Relaxed crystal structures

Sr2CaP4 (Fdd2), relaxed in r2SCAN:
{"group": "Fdd2", "cell": {"a": 14.265, "b": 17.357, "c": 5.644}, "sites": [["Sr", "16b", 0.0021, 0.1686, 0], ["Ca", "8a", 0, 0, 0.4868], ["P", "16b", 0.0795, 0.4993, 0.4901], ["P", "16b", 0.0964, 0.1734, 0.499]]}

Sr3P2 (I-42d), no spin, relaxed in r2SCAN:
{"group": "I-42d", "cell": {"a": 9.347, "c": 27.897}, "sites": [["Sr", "16e", 0.0819, 0.8375, 0.2309], ["Sr", "16e", 0.0599, 0.8093, 0.5648], ["Sr", "16e", 0.0679, 0.8078, 0.8897], ["P", "8c", 0, 0, 0.3372], ["P", "8d", 0.8788, 0.25, 0.125], ["P", "16e", 0.8516, 0.2615, 0.4627]]}
